Relaxed structures: amorphous SiO2/HfO2 with an oxide layer of 75% Dy and 25% Te

Each slab has the added oxide between SiO2 below and HfO2 above. Learned potentials melted, quenched and relaxed it. DFT then relaxed only its middle, for up to 12 steps.

A slab (Dy6Hf24O109Si24Te2), relaxed in r2SCAN:
165
Lattice="10.5 0 0 0 10.5 0 0 0 30" pbc="T T F"
O 3.506 0.895 5.469
O 6.03 0.002 5.596
O 0.724 1.404 5.619
O 8.492 1.073 5.697
O 3.828 8.836 5.908
Si 4.524 10.298 6.132
Si 2.151 1.126 6.352
Si 7.138 0.727 6.542
Si 9.848 1.529 6.476
O 7.426 4.479 6.525
O 1.508 7.546 6.469
O 4.62 3.964 6.581
O 1.972 4.996 6.678
O 9.909 5.659 6.76
O 9.697 3.078 6.883
Si 2.565 8.672 6.952
O 6.497 2.115 7.112
Si 0.924 6.165 7.143
O 1.912 10.171 7.074
O 2.488 2.455 7.248
Si 6.124 3.7 7.184
Si 3.104 3.962 7.248
Si 8.919 4.444 7.231
O 7.571 10.186 7.725
O 4.598 0.019 7.77
O 9.974 0.565 7.79
O 3.237 8.404 8.427
Si 8.942 10.105 8.608
O 6.092 4.233 8.727
O 3.309 4.565 8.714
O 0.801 6.593 8.713
O 8.658 4.427 8.85
O 9.435 8.549 8.842
Si 4.135 9.627 9.055
Si 4.751 4.711 9.554
O 5.169 6.242 9.647
Si 0.026 7.709 9.677
O 5.35 8.814 9.767
O 8.638 0.325 10.014
O 3.622 0.133 10.225
O 10.048 2.531 10.194
Si 9.198 3.947 10.304
O 0.965 8.792 10.432
Si 5.032 7.466 10.639
O 6.125 0.95 10.741
O 9.674 7.037 10.868
O 4.484 4.043 11.013
Te 1.237 2.325 11.086
Si 7.621 0.467 11.241
O 7.862 3.831 11.19
O 10.344 4.727 11.166
O 3.533 7.443 11.179
Si 4.713 0.492 11.399
O 0.877 0.581 11.594
O 6.056 7.389 11.884
Si 0.848 9.48 11.937
O 7.544 9.511 11.896
Si 10.383 6.135 12.019
O 4.03 1.738 12.2
O 1.437 6.489 12.255
O 8.057 1.536 12.373
O 5.025 9.759 12.411
Si 4.536 3.303 12.472
Si 7.641 3.097 12.632
Si 2.705 7.475 12.569
Si 6.342 8.772 12.685
O 2.209 9.029 12.707
O 1.043 2.905 12.819
O 10.128 9.128 12.879
O 6.059 3.23 12.988
O 9.637 6.173 13.43
O 3.537 3.84 13.619
O 8.521 3.697 13.79
O 3.523 7.015 13.839
O 6.794 8.58 14.185
Dy 8.934 8.422 14.526
Hf 2.021 2.645 14.662
O 2.585 0.798 14.988
Te 4.391 0.11 15.067
Hf 9.628 4.795 15.056
O 0.204 2.863 15.433
Dy 3.479 5.656 15.46
O 0.963 5.638 15.725
O 8.616 6.451 15.824
O 5.024 1.522 16.111
O 9.058 9.957 16.133
O 2.886 3.561 16.181
O 4.28 9.237 16.271
O 5.359 4.912 16.376
O 8.517 3.923 16.52
Dy 9.339 1.81 16.774
Hf 7.192 5.461 16.978
Si 1.174 6.241 17.242
O 2.741 6.675 17.312
Hf 4.623 3.094 17.351
O 0.383 7.621 17.599
O 6.959 7.332 17.819
Dy 8.834 8.673 17.953
O 6.413 2.842 18.099
Dy 5.225 8.709 18.192
O 0.669 5.079 18.334
O 3.394 1.91 18.525
O 0.126 2.172 18.48
O 7.02 9.934 18.472
O 3.556 4.402 18.705
O 0.051 9.977 18.72
O 3.31 9.707 18.788
O 7.314 5.032 18.873
Hf 1.828 3.192 19.008
Hf 1.63 8.71 19.048
O 4.874 7.112 19.695
O 9.144 7.175 19.796
Hf 6.954 3.346 19.944
O 8.386 1.835 19.973
O 1.788 6.986 20.074
Hf 3.614 0.686 20.193
Hf 10.383 0.802 20.196
Hf 3.574 5.737 20.175
Hf 10.425 5.768 20.225
Hf 7.008 0.295 20.251
O 5.529 1.785 20.33
Dy 7 6.589 20.254
O 1.768 1.788 20.452
O 1.73 4.459 20.669
O 8.847 4.525 20.748
O 5.41 4.635 20.74
O 1.663 9.806 20.737
O 5.247 9.757 20.663
O 8.799 9.894 20.745
O 0.04 5.762 22.348
O 3.525 5.763 22.348
O 7.029 5.762 22.344
O 0.038 0.514 22.351
O 3.533 0.511 22.355
O 7.037 0.512 22.357
O 3.536 3.235 22.548
O 7.041 3.237 22.545
O 0.033 8.488 22.543
O 3.532 8.487 22.549
O 7.034 8.486 22.54
O 0.039 3.236 22.55
Hf 1.787 4.353 22.836
Hf 5.286 4.352 22.829
Hf 8.79 4.351 22.832
Hf 1.782 9.604 22.836
Hf 5.284 9.604 22.839
Hf 8.785 9.604 22.835
Hf 0.039 1.765 23.939
Hf 3.538 1.767 23.939
Hf 7.039 1.769 23.939
Hf 0.033 7.018 23.933
Hf 3.53 7.014 23.933
Hf 7.031 7.016 23.928
O 1.785 0.473 24.311
O 5.287 0.474 24.312
O 8.792 0.473 24.309
O 1.783 5.724 24.31
O 5.28 5.723 24.298
O 8.783 5.726 24.299
O 1.789 2.916 24.366
O 5.29 2.916 24.359
O 8.788 2.917 24.366
O 1.779 8.166 24.363
O 5.284 8.164 24.361
O 8.78 8.166 24.36

A slab (Dy6Hf24O109Si24Te2), relaxed in r2SCAN:
165
Lattice="10.5 0 0 0 10.5 0 0 0 29" pbc="T T F"
O 4.682 3.587 5.042
O 3.889 1.062 5.127
O 5.248 6.187 5.12
O 7.399 4.626 5.154
O 4.439 8.883 5.216
O 2.062 2.992 5.479
Si 5.783 4.693 5.538
O 0.279 1.008 5.559
O 9.86 3.636 5.73
Si 3.622 2.554 5.765
O 8.658 9.953 5.815
O 9.553 6.292 5.888
Si 5.192 7.603 5.915
Si 4.602 10.347 5.924
O 6.201 0.14 6.091
Si 0.587 2.57 6.051
Si 8.778 4.847 6.055
O 6.732 8.081 6.191
O 0.325 8.695 6.326
Si 10.162 10.208 6.356
Si 7.301 9.563 6.594
Si 10.303 7.266 6.98
O 5.727 4.439 7.13
O 4.367 7.405 7.285
O 3.867 2.398 7.385
O 4.069 10.345 7.469
O 8.222 4.952 7.601
O 1.017 6.368 7.596
O 0.714 2.523 7.667
O 10.142 0.188 7.91
O 9.318 7.638 8.224
O 7.586 9.566 8.197
Si 6.739 4.906 8.288
Si 4.22 1.172 8.411
Si 10.347 1.604 8.678
Si 4.479 6.776 8.758
O 8.92 2.337 8.938
O 3.211 5.753 8.921
O 5.996 6.206 8.878
O 5.689 1.292 9.142
Si 1.618 6.043 9.054
Si 8.524 8.666 9.154
O 6.892 3.923 9.53
O 3.199 0.924 9.65
O 0.888 4.733 9.668
O 1.23 7.29 10.048
O 4.306 7.818 9.965
O 0.535 1.388 10.105
Si 8.155 3.131 10.123
O 9.132 9.756 10.264
O 7.689 7.917 10.373
Si 6.153 1.165 10.715
O 9.149 4.104 10.941
O 7.421 2.082 11.114
Si 0.222 4.478 11.128
Si 3.496 0.608 11.222
O 6.595 10.18 11.161
Si 7.919 9.281 11.282
O 4.824 1.492 11.595
Si 4.102 8.015 11.572
Si 0.763 1.653 11.685
Si 1.197 7.189 11.683
O 3.76 9.602 11.652
O 0.936 3.257 11.86
O 0.473 5.779 12.044
O 2.248 1.078 12.118
O 2.744 7.257 12.127
O 5.337 7.545 12.445
O 0.273 8.29 12.43
O 10.282 1.027 12.748
O 8.27 9.12 12.854
Si 9.63 8.43 13.584
O 8.876 7.09 14.085
O 7.075 3.92 14.152
Dy 6.551 7.757 14.158
O 2.156 2.675 14.512
Te 8.486 2.764 14.512
Dy 1.021 0.592 14.573
Te 3.993 2.466 14.586
O 10.165 9.274 14.825
O 9.689 4.14 15.001
O 5.31 9.085 15.184
O 2.318 9.574 15.398
O 4.2 4.059 15.511
O 6.904 6.372 15.807
Hf 9.079 6.017 15.855
O 0.56 6.233 15.956
O 4.01 1.306 16.1
O 0.399 1.684 16.236
O 7.661 2.394 16.169
Dy 1.296 4.069 16.276
Dy 6.27 4.295 16.296
Hf 3.999 9.666 16.432
Dy 0.772 8.25 16.695
O 8.975 7.612 17.122
O 8.255 5.09 17.547
O 2.871 8.297 17.585
O 10.278 3.634 17.768
O 2.458 5.461 17.941
O 5.383 0.136 17.97
O 2.288 2.871 17.977
O 5.585 2.861 17.964
O 5.576 8.017 17.99
O 2.286 0.334 18.088
O 9.314 0.425 18.143
O 5.565 5.493 18.081
Dy 7.336 1.455 18.162
Hf 7.302 6.867 18.159
Hf 0.53 1.662 18.276
Hf 3.923 1.718 18.46
Hf 3.931 6.755 18.493
O 0.478 8.547 18.936
Hf 9.341 4.324 19.461
O 7.633 8.374 19.481
O 7.622 3.117 19.555
Hf 5.795 4.152 19.64
Hf 2.095 4.273 19.601
Hf 5.7 9.399 19.608
Hf 2.225 9.468 19.589
Hf 9.312 9.56 19.598
O 0.445 2.944 19.939
O 3.968 3.101 19.899
O 3.902 8.277 19.923
O 7.345 0.273 20.033
O 0.43 5.545 20.026
O 7.444 5.686 19.963
O 0.538 0.288 20.081
O 3.98 0.352 20.053
O 3.936 5.589 20.115
O 2.209 4.437 21.705
O 5.707 4.437 21.704
O 9.203 4.439 21.707
O 2.218 9.687 21.701
O 5.72 9.687 21.705
O 9.214 9.689 21.701
O 2.211 1.716 21.895
O 5.712 1.715 21.901
O 9.211 1.719 21.898
O 2.212 6.966 21.899
O 5.714 6.966 21.901
O 9.213 6.966 21.9
Hf 0.461 0.604 22.18
Hf 3.961 0.602 22.184
Hf 7.462 0.602 22.188
Hf 0.461 5.853 22.187
Hf 3.962 5.853 22.185
Hf 7.461 5.851 22.189
Hf 2.209 3.188 23.288
Hf 5.708 3.19 23.29
Hf 9.208 3.189 23.291
Hf 2.215 8.44 23.287
Hf 5.716 8.44 23.291
Hf 9.215 8.44 23.288
O 0.461 2.041 23.712
O 3.956 2.045 23.71
O 7.46 2.042 23.715
O 0.454 4.484 23.661
O 3.957 4.487 23.662
O 7.452 4.484 23.665
O 0.466 7.293 23.715
O 3.964 7.296 23.71
O 7.466 7.292 23.716
O 0.464 9.735 23.654
O 3.966 9.738 23.662
O 7.467 9.736 23.664

A slab (Dy6Hf24O109Si24Te2), relaxed in r2SCAN:
165
Lattice="10.5 0 0 0 10.5 0 0 0 30" pbc="T T F"
O 6.337 0.711 5.544
O 6.951 3.549 5.474
O 4.456 2.57 5.845
O 8.089 6.135 5.8
O 9.718 8.455 5.856
Si 6.037 2.273 5.985
O 7.079 8.586 6.026
O 1.895 8.942 6.008
O 0.237 0.528 6.151
Si 7.242 4.876 6.446
Si 8.378 7.651 6.392
Si 0.393 9.435 6.45
O 2.039 2.406 6.481
O 3.613 6.975 6.535
O 4.548 9.423 6.515
Si 6.135 9.835 6.465
O 5.799 5.492 6.84
Si 3.227 8.515 6.863
O 9.952 2.892 6.972
Si 0.662 1.818 7.057
Si 3.451 2.865 7.1
O 3.433 4.455 7.382
Si 4.321 5.8 7.406
O 6.229 2.314 7.583
O 8.01 4.345 7.791
O 8.595 7.397 7.979
O 6.647 10.227 7.963
O 0.296 9.447 8.063
Si 8.977 3.139 8.255
O 2.76 8.645 8.437
O 3.767 2.085 8.518
Si 6.831 1.205 8.584
O 0.946 1.65 8.668
O 8.358 1.677 8.686
O 4.397 6.359 8.902
Si 1.286 8.733 9.124
O 0.512 7.299 9.301
Si 9.352 7.567 9.426
O 9.829 3.499 9.572
O 5.998 1.417 9.932
Si 4.617 2.285 9.902
Si 0.316 2.294 10.053
O 5.012 3.877 10.063
O 9.217 9.046 10.2
Si 4.372 5.377 10.261
O 8.519 6.559 10.345
O 1.261 9.617 10.454
O 10.039 1.087 10.811
O 2.884 5.023 10.8
Si 10.265 9.995 11.011
O 3.84 1.569 11.116
O 1.283 3.051 11.097
O 5.134 6.265 11.391
Te 4.631 8.14 11.707
Si 2.154 4.12 11.931
Si 8.63 6.409 11.974
O 2.857 7.81 12.045
O 8.026 4.813 12.062
O 10.151 6.657 12.353
O 1.857 0.804 12.603
Si 3.31 1.506 12.649
O 10.288 9.721 12.614
O 3.134 3.145 12.917
O 7.669 7.328 12.861
O 1.629 5.016 13.14
O 5.146 8.352 13.447
Dy 1.293 7.197 13.51
Si 0.802 0.077 13.594
Te 7.407 4.045 13.656
O 4.122 0.817 13.823
O 6.073 5.178 14.243
O 0.07 1.136 14.516
O 1.553 9.4 14.479
O 8.758 4.939 14.571
Dy 6.672 7.232 14.709
Dy 2.754 4.251 14.986
O 3.255 6.32 15.069
Dy 3.602 10.07 15.532
O 0.251 7.02 15.58
O 4.402 3.183 15.889
O 4.986 8.217 15.948
O 0.822 4.078 16
Hf 9.778 5.397 16.21
Si 3.808 7.169 16.321
Dy 0.011 1.988 16.478
O 8.062 6.882 16.573
Dy 0.399 9.039 16.581
O 1.753 0.342 16.75
O 2.591 8.159 16.821
O 9.16 0.218 16.895
O 8.797 3.474 16.915
O 4.189 0.867 17.275
Si 4.414 2.485 17.302
O 4.095 6.377 17.714
O 2.982 3.052 18.063
O 5.765 2.731 18.244
O 9.548 5.563 18.313
O 9.389 8.685 18.398
Hf 8.178 10.377 18.523
O 0.679 1.712 18.642
Hf 8.044 7.122 18.56
O 6.773 8.856 18.555
Hf 2.431 0.431 18.735
Hf 8.011 3.758 18.658
O 6.821 5.439 18.658
O 1.331 9.028 18.689
O 1.882 5.393 18.904
Hf 2.8 7.481 18.917
O 8.223 1.821 19.166
O 3.806 9.293 19.158
Si 2.635 3.986 19.365
O 3.749 1.384 19.953
O 4.067 4.152 20.092
Hf 0.137 5.475 20.114
Hf 5.48 8.851 20.146
Hf 5.516 2.008 20.179
O 9.463 3.785 20.169
Hf 5.526 5.517 20.195
Hf 0.037 8.839 20.211
Hf 10.175 1.798 20.276
O 4.252 7.102 20.288
O 9.415 7.074 20.324
O 9.261 10.431 20.287
O 6.408 0.197 20.508
O 1.535 3.594 20.547
O 1.471 7.245 20.61
O 6.755 7.223 20.605
O 1.324 0.2 20.651
O 6.66 3.735 20.659
O 0.285 1.954 22.286
O 5.533 1.955 22.292
O 0.285 5.455 22.287
O 5.534 5.454 22.293
O 0.285 8.954 22.288
O 5.535 8.954 22.292
O 2.812 1.949 22.488
O 8.06 1.95 22.488
O 2.812 5.45 22.486
O 8.061 5.451 22.487
O 2.813 8.95 22.484
O 8.063 8.949 22.488
Hf 1.7 0.199 22.771
Hf 6.949 0.199 22.777
Hf 1.7 3.7 22.771
Hf 6.948 3.7 22.776
Hf 1.699 7.2 22.77
Hf 6.949 7.2 22.776
Hf 4.285 1.948 23.877
Hf 9.537 1.949 23.872
Hf 4.284 5.449 23.876
Hf 9.536 5.449 23.873
Hf 4.284 8.948 23.875
Hf 9.537 8.948 23.874
O 0.332 0.203 24.244
O 5.58 0.201 24.249
O 0.332 3.701 24.243
O 0.333 7.202 24.245
O 3.14 0.199 24.299
O 8.392 0.199 24.3
O 3.139 3.7 24.298
O 5.581 3.701 24.25
O 8.392 3.7 24.298
O 3.139 7.199 24.298
O 5.58 7.202 24.25
O 8.391 7.199 24.301

A slab (Dy6Hf24O109Si24Te2), relaxed in r2SCAN:
165
Lattice="10.5 0 0 0 10.5 0 0 0 30" pbc="T T F"
O 7.549 8.555 5.454
O 9.002 6.321 5.635
O 10.416 8.448 5.59
O 5.518 10.246 5.798
O 6.22 2.295 5.985
Si 8.935 7.883 5.995
O 3.552 1.296 6.095
O 8.865 1.651 6.178
O 2.024 6.709 6.247
O 2.268 9.375 6.207
O 0.997 1.225 6.323
O 8.237 4.099 6.445
O 0.493 4.634 6.393
Si 5.123 1.172 6.475
Si 1.264 8.144 6.494
Si 6.49 9.203 6.532
Si 2.34 0.419 6.729
Si 7.66 2.62 6.697
Si 9.44 5.14 6.663
Si 10.136 1.412 7.148
Si 1.809 5.321 7.114
O 3.163 4.462 7.416
O 5.609 8.139 7.388
O 8.773 8.165 7.603
O 7.305 10.165 7.581
O 9.89 0.076 8.027
O 0.75 8.021 8.043
O 5.156 1.197 8.113
O 9.471 5.821 8.141
O 10.246 2.674 8.177
O 2.434 0.303 8.339
O 7.465 2.416 8.301
Si 8.641 9.618 8.305
O 1.423 5.681 8.667
O 5.323 3.706 8.813
Si 4.047 4.688 8.808
O 4.529 6.225 8.819
Si 0.167 6.698 8.839
Si 5.025 7.752 8.864
Si 6.013 2.256 9.01
O 3.753 8.69 9.28
Si 3.031 10.081 9.652
Si 10.216 2.612 9.822
O 6.242 7.847 9.895
O 8.377 9.406 9.891
O 3.242 4.375 10.187
O 1.097 1.957 10.418
O 9.964 4.107 10.394
O 10.443 7.099 10.392
O 4.091 0.486 10.463
O 9.039 1.71 10.526
O 6.219 1.869 10.544
Si 7.207 8.748 10.787
O 1.842 9.934 10.761
Si 5.377 0.785 11.372
Si 1.335 0.795 11.543
O 2.305 6.502 11.518
O 6.246 9.895 11.51
Si 3.347 5.186 11.608
O 4.795 5.837 11.729
Si 0.734 6.697 11.75
Si 9.411 4.354 11.928
O 7.942 4.895 12.083
O 7.708 7.929 12.07
Si 9.185 1.488 12.158
O 10.45 0.458 12.305
O 10.479 5.476 12.5
O 2.383 1.244 12.666
O 9.636 2.957 12.742
O 4.984 1.303 12.83
O 2.884 4.319 12.873
Dy 6.475 6.189 12.878
O 7.959 0.911 12.968
O 0.703 7.83 12.985
Si 3.599 1.28 13.737
Dy 7.266 9.473 13.697
Dy 3.117 8.259 14.061
O 5.583 8.19 14.28
O 3.88 6.306 14.459
O 3.653 10.354 14.508
Te 10.217 7.29 14.601
O 9.083 8.713 14.697
O 3.53 2.45 14.816
Hf 3.137 4.454 14.895
O 6.756 5.807 15.037
O 6.778 0.152 15.445
O 6.551 2.758 15.47
O 1.197 7.994 15.512
Te 8.013 1.595 15.664
O 1.517 4.97 15.786
Hf 5.27 6.923 15.994
O 3.631 8.313 16.181
O 8.867 3.985 16.368
Hf 7.007 4.43 16.512
O 4.519 4.894 16.454
Dy 4.915 10.151 16.484
O 6.015 8.451 17.275
Dy 0.101 4.68 17.426
O 7.931 1.322 17.498
Hf 2.053 7.876 17.479
O 6.371 6.039 17.63
O 1.677 9.625 18.035
O 6.239 3.589 18.327
O 0.589 6.721 18.303
O 3.633 6.844 18.399
O 5.29 0.364 18.499
O 3.525 3.168 18.587
Hf 4.559 4.82 18.552
O 0.769 3.24 18.837
Hf 6.563 7.524 19.036
Hf 6.701 1.832 19.067
O 9.124 4.946 19.218
O 8.39 7.674 19.525
O 8.325 2.059 20.07
Hf 2.332 3.127 20.139
O 5.554 5.995 20.058
Hf 10.019 6.698 20.113
Dy 1.21 10.248 20.056
O 2.968 1.162 20.274
Hf 9.743 3.338 20.303
O 3.179 5.051 20.288
O 3.039 8.878 20.31
Hf 4.482 10.404 20.32
Hf 3.76 6.994 20.515
O 5.582 8.538 20.574
O 5.768 1.423 20.813
O 0.617 1.816 20.833
O 0.478 8.346 20.781
O 0.544 5 20.881
O 4.484 3.313 22.436
O 9.736 3.316 22.426
O 4.486 6.81 22.436
O 9.737 6.808 22.426
O 4.489 10.309 22.434
O 9.74 10.308 22.426
O 1.764 3.304 22.628
O 7.011 3.308 22.631
O 1.764 6.804 22.63
O 7.013 6.807 22.632
O 1.767 10.305 22.625
O 7.014 10.307 22.627
Hf 0.654 1.554 22.91
Hf 5.901 1.557 22.92
Hf 0.651 5.055 22.913
Hf 5.899 5.058 22.921
Hf 0.654 8.553 22.911
Hf 5.902 8.558 22.919
Hf 3.235 3.303 24.02
Hf 8.489 3.308 24.014
Hf 3.236 6.803 24.02
Hf 8.49 6.806 24.015
Hf 3.236 10.303 24.017
Hf 8.49 10.306 24.012
O 2.09 1.552 24.441
O 4.532 1.557 24.391
O 7.345 1.556 24.441
O 9.784 1.56 24.38
O 2.089 5.052 24.443
O 4.53 5.058 24.394
O 7.342 5.057 24.444
O 9.783 5.06 24.387
O 2.09 8.556 24.442
O 4.532 8.556 24.391
O 7.344 8.559 24.442
O 9.784 8.556 24.382

A slab (Dy6Hf24O109Si24Te2), relaxed in r2SCAN:
165
Lattice="10.5 0 0 0 10.5 0 0 0 29" pbc="T T F"
O 5.884 4.93 5.005
O 6.747 2.186 5.091
O 7.482 9.965 5.157
O 4.007 6.961 5.289
O 6.456 7.503 5.303
O 4.28 2.982 5.454
O 2.08 8.963 5.497
O 2.395 1.121 5.573
O 1.597 6.34 5.626
Si 5.82 3.424 5.66
O 1.711 3.65 5.657
Si 5.43 6.338 5.732
Si 7.099 0.85 5.957
Si 2.645 7.499 5.979
O 8.898 7.745 6.015
Si 7.484 8.54 5.969
Si 2.865 2.581 6.094
O 9.919 5.189 6.076
Si 1.023 4.974 6.268
Si 1.762 10.338 6.327
O 0.201 0.15 6.657
O 5.765 0.5 6.857
Si 9.241 6.435 6.906
O 8.332 1.097 6.977
O 6.34 3.605 7.201
O 5.428 6.012 7.347
O 7.07 8.876 7.517
O 7.943 5.783 7.597
O 2.886 7.628 7.583
O 3.097 2.569 7.693
Si 9.657 0.679 7.787
O 2.472 10.2 7.771
O 1.308 4.886 7.87
Si 6.574 5.019 7.984
O 10.321 6.966 8.027
Si 6.027 9.979 8.107
Si 3.154 8.936 8.505
O 10.076 2.051 8.582
O 4.735 9.194 8.635
Si 0.515 5.816 8.912
O 9.386 10.001 8.916
O 6.605 0.318 9.334
Si 3.237 2.674 9.302
O 6.452 5.009 9.555
O 9.786 5.026 9.588
O 4.335 1.583 9.806
O 3.673 4.11 9.935
O 1.833 2.303 9.959
O 1.517 6.329 10.018
O 2.654 8.664 10.022
Si 0.274 2.023 10.112
Si 5.814 1.279 10.36
O 6.723 2.611 10.461
Si 9.546 9.893 10.55
O 0.147 0.562 10.823
Si 6.657 4.15 10.892
Si 2.46 7.303 10.871
Si 9.596 4.615 11.133
O 9.962 8.386 11.066
O 10.177 3.107 11.178
O 3.814 6.48 11.161
Si 3.888 4.844 11.394
O 8.247 10.263 11.429
O 8.041 4.606 11.579
O 5.821 0.592 11.822
O 5.43 4.508 11.868
O 10.253 5.787 12.027
Si 0 7.392 12.274
O 1.638 7.626 12.253
Si 7.284 0.44 12.566
O 2.906 4.418 12.564
O 7.789 1.752 13.304
O 9.827 7.672 13.697
O 7.188 9.927 13.833
Dy 7.73 7.959 14.444
Te 7.308 4.141 14.627
Te 3.119 8.831 14.563
Dy 2.721 4.755 14.658
O 3.145 6.945 14.829
O 5.695 7.763 14.781
O 1.385 9.06 15.136
O 8.855 3.05 15.224
O 5.438 4.978 15.208
Dy 7.922 0.902 15.435
O 0.746 5.351 15.403
O 6.421 2.636 15.601
O 8.042 5.6 15.69
O 3.228 2.812 15.906
Dy 0.133 7.476 15.964
O 8.689 9.098 16.002
Hf 10.345 3.802 16.324
Hf 4.872 6.932 16.294
O 3.825 8.97 16.306
O 0.708 2.118 16.41
Hf 4.909 3.554 16.626
O 3.647 5.269 16.753
O 7.001 0.175 17.477
Hf 2.294 2.048 17.74
O 9.139 7.192 17.74
O 6.461 7.316 17.744
O 1.428 7.361 17.841
O 9.181 4.042 17.885
O 6.336 4.394 17.886
O 1.315 0.217 17.992
O 1.335 4.097 17.997
Hf 7.91 8.978 17.959
O 3.793 0.619 18.074
O 3.897 7.409 18.14
Hf 7.983 5.602 18.284
Hf 2.838 9.315 18.368
O 4.037 3.209 18.502
Hf 2.633 5.74 18.499
O 9.437 9.492 19.121
Dy 5.634 0.443 19.341
Hf 10.477 3.855 19.634
Dy 0 7.468 19.575
Hf 5.332 7.463 19.639
Hf 0.179 0.508 19.65
O 9.534 2.104 19.675
Hf 5.466 4.024 19.689
O 9.318 5.553 19.826
O 4.17 5.657 19.835
O 6.844 8.989 19.84
O 4.261 9.195 19.786
O 1.593 2.184 19.868
O 6.744 5.754 20.027
O 6.467 2.317 20.078
O 1.43 5.651 20.103
O 1.532 9.208 20.056
O 0.35 0.455 21.728
O 5.601 0.452 21.73
O 0.346 3.942 21.738
O 5.597 3.942 21.732
O 0.348 7.441 21.727
O 5.599 7.442 21.725
O 2.874 0.445 21.919
O 8.124 0.449 21.926
O 2.871 3.941 21.932
O 8.122 3.946 21.935
O 2.87 7.439 21.916
O 8.121 7.447 21.923
Hf 1.754 2.192 22.218
Hf 7.006 2.196 22.22
Hf 1.754 5.69 22.217
Hf 7.006 5.695 22.215
Hf 1.759 9.193 22.205
Hf 7.009 9.197 22.213
Hf 4.34 0.442 23.309
Hf 9.594 0.446 23.313
Hf 4.342 3.94 23.315
Hf 9.59 3.945 23.321
Hf 4.339 7.44 23.305
Hf 9.59 7.445 23.31
O 0.382 2.192 23.692
O 3.191 2.188 23.744
O 5.63 2.194 23.689
O 8.443 2.195 23.748
O 0.381 5.697 23.689
O 3.192 5.695 23.741
O 5.63 5.694 23.681
O 8.441 5.7 23.743
O 0.382 9.197 23.672
O 3.191 9.19 23.73
O 5.63 9.193 23.677
O 8.443 9.196 23.741
